Relaxed structures: Pm-3m Sr3BiN(110) on Pnma Ba3GeO(010)

3 cells of Sr3BiN(110) on 2 of Ba3GeO(010), with [1-10] along [001]; the film is strained by +1.9% and −2.9% in the plane and +0.4% along its normal. The learned potential PET-MAD placed the film on the substrate, for up to three pairs of terminations. DFT then relaxed up to 6 Å on each side of the interface, with the rest of the substrate held and the rest of the film rigid, and the same atoms of each slab alone.

The interface (60 Ba, 18 Bi, 20 Ge, 18 N, 20 O and 54 Sr atoms), relaxed in r2SCAN+rVV10:
190
Lattice="7.5074 0 0 0 15.1718 0 0 0 61.44" pbc="T T F"
O 4.145 3.684 6.526
O 4.145 11.27 6.526
Ba 5.199 1.669 6.588
Ba 5.199 9.255 6.588
Ba 5.694 5.381 6.696
Ba 5.694 12.967 6.696
Ba 2.91 3.92 8.666
Ba 2.91 11.506 8.666
Ba 0.664 0.147 8.846
Ge 7.208 3.423 8.824
Ba 0.664 7.733 8.846
Ge 7.208 11.009 8.824
Ge 3.862 7.307 8.922
Ge 3.862 14.893 8.922
Ba 5.333 1.646 11.078
Ba 5.843 5.399 11.054
Ba 5.333 9.232 11.078
Ba 5.843 12.985 11.054
O 0.057 7.572 11.408
O 0.057 15.158 11.408
O 3.684 3.782 11.503
O 3.684 11.368 11.503
Ba 1.61 2.164 11.899
Ba 2.143 5.957 11.899
Ba 1.61 9.75 11.899
Ba 2.143 13.543 11.899
Ge 3.682 0.236 14.171
Ba 4.296 3.687 14.171
Ge 0.071 4.029 14.171
Ba 6.965 7.48 14.171
Ge 3.682 7.822 14.171
Ba 4.296 11.273 14.171
Ge 0.071 11.615 14.171
Ba 6.965 15.066 14.171
Ba 1.61 2.164 16.444
Ba 2.143 5.957 16.444
Ba 1.61 9.75 16.444
Ba 2.143 13.543 16.444
O 0 0 16.846
O 3.754 3.793 16.846
O 0 7.586 16.846
O 3.754 11.379 16.846
Ba 5.364 1.629 17.249
Ba 5.897 5.422 17.249
Ba 5.364 9.215 17.249
Ba 5.897 13.008 17.249
Ba 0.542 0.106 19.521
Ge 7.436 3.557 19.521
Ba 3.212 3.899 19.521
Ge 3.825 7.35 19.521
Ba 0.542 7.692 19.521
Ge 7.436 11.143 19.521
Ba 3.212 11.485 19.521
Ge 3.825 14.936 19.521
Ba 5.364 1.629 21.794
Ba 5.897 5.422 21.794
Ba 5.364 9.215 21.794
Ba 5.897 13.008 21.794
O 0 0 22.197
O 3.754 3.793 22.197
O 0 7.586 22.197
O 3.754 11.379 22.197
Ba 1.61 2.164 22.599
Ba 2.143 5.957 22.599
Ba 1.61 9.75 22.599
Ba 2.143 13.543 22.599
Ge 3.682 0.236 24.872
Ba 4.296 3.687 24.872
Ge 0.071 4.029 24.872
Ba 6.965 7.48 24.872
Ge 3.682 7.822 24.872
Ba 4.296 11.273 24.872
Ge 0.071 11.615 24.872
Ba 6.965 15.066 24.872
Ba 1.61 2.164 27.145
Ba 2.143 5.957 27.145
Ba 1.61 9.75 27.145
Ba 2.143 13.543 27.145
O 0.041 0.001 27.531
O 3.75 3.812 27.548
O 3.741 11.357 27.52
O 0.028 7.555 27.738
Ba 5.866 12.95 27.816
Ba 5.399 1.701 27.86
Ba 5.865 5.451 28.179
Ba 5.334 9.169 28.175
Ba 0.54 0.062 29.985
Ge 3.75 15.118 30.015
Ge 7.352 11.133 30.117
Ba 3.042 11.632 30.149
Ge 7.406 3.486 30.312
Ba 3.196 3.586 30.253
Ba 0.575 7.634 30.394
Ge 3.888 7.364 30.678
Ba 5.737 13.206 31.977
Ba 5.552 1.564 32.549
O 3.82 11.812 32.523
O 3.589 3.039 32.819
Ba 5.348 9.759 32.899
Ba 5.451 5.301 33.044
Sr 2.199 0.83 33.19
Sr 1.93 4.879 33.341
Sr 1.843 10.455 33.324
Sr 3.717 12.834 34.82
N 3.723 0.282 34.943
Bi 0.002 7.735 35.019
Bi 0.042 12.871 35.025
N 3.705 5.289 35.083
N 3.619 10.211 35.108
Bi 0.025 2.782 35.269
Sr 3.474 7.748 35.256
Sr 3.855 2.806 35.354
Sr 5.701 0.123 36.7
Sr 5.604 10.327 36.795
Sr 1.882 0.159 36.88
Sr 5.659 5.35 36.897
Sr 1.826 5.231 37.002
Sr 1.856 10.405 36.956
N 7.491 0.193 38.711
N 7.456 10.324 38.733
Bi 3.742 12.857 38.717
Bi 3.731 2.73 38.807
Sr 7.42 2.709 38.757
N 7.465 5.284 38.756
Bi 3.713 7.799 38.77
Sr 7.468 7.819 38.757
Sr 7.423 12.857 38.755
Sr 1.828 0.209 40.577
Sr 5.582 0.209 40.577
Sr 1.828 5.266 40.577
Sr 5.582 5.266 40.577
Sr 1.828 10.323 40.577
Sr 5.582 10.323 40.577
N 3.705 0.209 42.426
Sr 3.705 2.737 42.426
Bi 7.459 2.737 42.426
N 3.705 5.266 42.426
Sr 3.705 7.794 42.426
Bi 7.459 7.794 42.426
N 3.705 10.323 42.426
Sr 3.705 12.852 42.426
Bi 7.459 12.852 42.426
Sr 1.828 0.209 44.274
Sr 5.582 0.209 44.274
Sr 1.828 5.266 44.274
Sr 5.582 5.266 44.274
Sr 1.828 10.323 44.274
Sr 5.582 10.323 44.274
N 7.459 0.209 46.123
Bi 3.705 2.737 46.123
Sr 7.459 2.737 46.123
N 7.459 5.266 46.123
Bi 3.705 7.794 46.123
Sr 7.459 7.794 46.123
N 7.459 10.323 46.123
Bi 3.705 12.852 46.123
Sr 7.459 12.852 46.123
Sr 1.828 0.209 47.971
Sr 5.582 0.209 47.971
Sr 1.828 5.266 47.971
Sr 5.582 5.266 47.971
Sr 1.828 10.323 47.971
Sr 5.582 10.323 47.971
N 3.705 0.209 49.819
Sr 3.705 2.737 49.819
Bi 7.459 2.737 49.819
N 3.705 5.266 49.819
Sr 3.705 7.794 49.819
Bi 7.459 7.794 49.819
N 3.705 10.323 49.819
Sr 3.705 12.852 49.819
Bi 7.459 12.852 49.819
Sr 5.697 0.208 51.541
Sr 5.697 5.265 51.541
Sr 5.697 10.323 51.541
Sr 1.934 0.209 51.796
Sr 1.934 5.266 51.796
Sr 1.934 10.323 51.796
Bi 3.757 2.74 53.365
Bi 3.757 7.797 53.365
Bi 3.757 12.855 53.365
N 7.179 0.207 53.574
N 7.179 5.264 53.574
N 7.179 10.321 53.574
Sr 0.227 2.739 53.69
Sr 0.227 7.797 53.69
Sr 0.227 12.854 53.69
Sr 5.269 0.212 54.93
Sr 5.269 5.269 54.93
Sr 5.269 10.326 54.93

The strained slab of Pm-3m Sr3BiN(110) alone (18 Bi, 18 N and 54 Sr atoms), relaxed in r2SCAN+rVV10:
90
Lattice="7.5074 0 0 0 15.1718 0 0 0 34.56" pbc="T T F"
Sr 1.484 0.185 6.624
Sr 1.485 5.242 6.625
Sr 1.485 10.3 6.625
Sr 3.938 2.712 7.938
Sr 3.939 7.771 7.937
Sr 3.939 12.828 7.936
N 3.401 0.185 8.001
N 3.403 5.242 8.002
N 3.403 10.3 8.002
Bi 0.031 2.714 8.181
Bi 0.031 7.771 8.181
Bi 0.03 12.828 8.181
Sr 5.706 0.185 9.767
Sr 5.705 5.242 9.765
Sr 5.705 10.299 9.765
Sr 1.947 0.183 10.027
Sr 1.947 5.242 10.028
Sr 1.947 10.299 10.028
N 7.442 0.184 11.734
Bi 3.775 2.713 11.72
Sr 7.434 2.713 11.748
N 7.442 5.241 11.734
Bi 3.775 7.77 11.72
Sr 7.433 7.77 11.747
N 7.442 10.299 11.734
Bi 3.775 12.828 11.721
Sr 7.433 12.827 11.748
Sr 1.824 0.184 13.572
Sr 5.578 0.184 13.572
Sr 1.824 5.241 13.572
Sr 5.578 5.241 13.572
Sr 1.824 10.298 13.572
Sr 5.578 10.298 13.572
N 3.701 0.184 15.42
Sr 3.701 2.712 15.42
Bi 7.455 2.712 15.42
N 3.701 5.241 15.42
Sr 3.701 7.77 15.42
Bi 7.455 7.77 15.42
N 3.701 10.298 15.42
Sr 3.701 12.827 15.42
Bi 7.455 12.827 15.42
Sr 1.824 0.184 17.268
Sr 5.578 0.184 17.268
Sr 1.824 5.241 17.268
Sr 5.578 5.241 17.268
Sr 1.824 10.298 17.268
Sr 5.578 10.298 17.268
N 7.455 0.184 19.117
Bi 3.701 2.712 19.117
Sr 7.455 2.712 19.117
N 7.455 5.241 19.117
Bi 3.701 7.77 19.117
Sr 7.455 7.77 19.117
N 7.455 10.298 19.117
Bi 3.701 12.827 19.117
Sr 7.455 12.827 19.117
Sr 1.824 0.184 20.965
Sr 5.578 0.184 20.965
Sr 1.824 5.241 20.965
Sr 5.578 5.241 20.965
Sr 1.824 10.298 20.965
Sr 5.578 10.298 20.965
N 3.701 0.184 22.814
Sr 3.701 2.712 22.814
Bi 7.455 2.712 22.814
N 3.701 5.241 22.814
Sr 3.701 7.77 22.814
Bi 7.455 7.77 22.814
N 3.701 10.298 22.814
Sr 3.701 12.827 22.814
Bi 7.455 12.827 22.814
Sr 5.693 0.183 24.535
Sr 5.693 5.241 24.535
Sr 5.693 10.298 24.535
Sr 1.93 0.184 24.79
Sr 1.93 5.241 24.79
Sr 1.93 10.299 24.79
Bi 3.754 2.715 26.359
Bi 3.754 7.772 26.359
Bi 3.754 12.83 26.359
N 7.175 0.182 26.568
N 7.175 5.239 26.568
N 7.175 10.296 26.568
Sr 0.223 2.714 26.684
Sr 0.223 7.772 26.684
Sr 0.223 12.829 26.684
Sr 5.265 0.187 27.924
Sr 5.265 5.244 27.924
Sr 5.265 10.301 27.924
